Relaxed point defects in YZrN2 (R-3m)

Each is one defect in a periodic cell, named by the atoms that it adds and removes. Nearby atoms may have rearranged, and its site needn't be the most stable one. Unless it was free, the lattice is the bulk crystal's, which may come from another functional.

One interstitial B atom (BN32Y16Zr16), relaxed in r2SCAN with the lattice free:
65
Lattice="-6.71 -3.8298 -5.5222 0 -7.7078 5.5559 -6.71 3.8298 5.5222" pbc="T T T"
N -8.362 -2.879 -4.111
N -6.721 -5.781 -4.028
N -6.637 -3.862 -1.505
N -10.063 -2.441 -0.924
Y -10.063 -0.244 -0.105
Y -6.707 -5.806 -0.014
Y -5.002 -2.913 -0.011
Y -6.687 -0.024 -0.023
Y -3.353 -0.034 -0.034
Y -8.237 -2.954 0.052
N -11.71 0.892 1.438
N -8.416 0.892 1.438
N -5.054 0.951 1.411
N -10.063 -7.72 1.467
N -6.68 -7.728 1.463
N -3.353 -7.747 1.472
N -11.764 -4.857 1.525
N -8.362 -4.857 1.525
N -5.027 -4.849 1.474
N -1.678 -4.849 1.474
N -6.694 -1.951 1.494
N -3.353 -1.965 1.455
N -10.063 -1.966 1.67
Zr -5.014 -6.77 2.746
Zr -5.033 -1.013 2.735
Zr -1.673 -1.013 2.735
Zr -10.063 1.853 2.712
Zr -6.711 -9.631 2.773
Zr -8.367 -6.77 2.759
Zr -10.063 -3.868 2.759
Zr -6.687 -3.891 2.773
Zr -3.353 -3.872 2.758
Zr -11.747 -1.001 2.755
Zr -8.378 -1.001 2.755
N -5.008 -8.698 4.021
N -8.184 -8.575 3.964
N -10.063 -5.859 4.037
N -6.695 -5.811 4.028
N -3.353 -5.817 4.029
N -11.743 -2.943 4.048
N -8.382 -2.943 4.048
N -5.041 -2.95 4.028
N -1.665 -2.95 4.028
N -10.063 -0.038 4.024
N -6.778 -0.032 4.017
B -3.353 0.034 4.08
Y -11.726 -4.887 5.515
Y -8.399 -4.887 5.515
Y -5.039 -4.849 5.497
Y -1.666 -4.849 5.497
Y -10.063 -1.976 5.52
Y -6.709 -1.977 5.509
Y -3.353 -2.005 5.535
Y -8.414 0.917 5.511
Y -6.729 3.806 5.499
Y -5.178 0.876 5.574
N -6.735 -3.898 6.985
Zr -3.353 -5.806 8.171
Zr -6.705 -5.801 8.295
Zr -8.401 -2.94 8.268
Zr -5.048 -2.94 8.281
Zr -6.728 -0.061 8.295
N -8.407 -4.869 9.544
N -5.231 -4.746 9.486
N -6.72 -1.982 9.55
